Relaxed point defects in Ni2Ga3 (P-3m1)

Each is one defect in a periodic cell, named by the atoms that it adds and removes. Nearby atoms may have rearranged, and its site needn't be the most stable one. Unless it was free, the lattice is the bulk crystal's, which may come from another functional.

One interstitial H atom (Ga9HNi6), relaxed in r2SCAN with the lattice free:
16
Lattice="0.0382 -0.0221 4.8808 6.0552 3.5383 0.0322 -6.0186 3.4748 -0.0644" pbc="T T T"
Ga -2.051 3.486 0.076
Ni -0.023 2.315 0.645
Ni 3.966 2.368 0.719
Ni 1.962 5.848 0.687
Ga 1.911 1.199 1.683
Ga -0.042 4.655 1.715
Ga 3.997 4.7 1.747
Ga -0.052 2.332 3.097
Ga 4.08 2.427 3.143
H -2.988 4.027 3.127
Ga 1.968 5.72 3.111
Ni -3.996 4.609 4.062
Ni -0.021 4.639 4.162
Ni 4.02 4.69 4.194
Ga 2.011 3.495 4.869
Ga 6.028 3.503 4.901
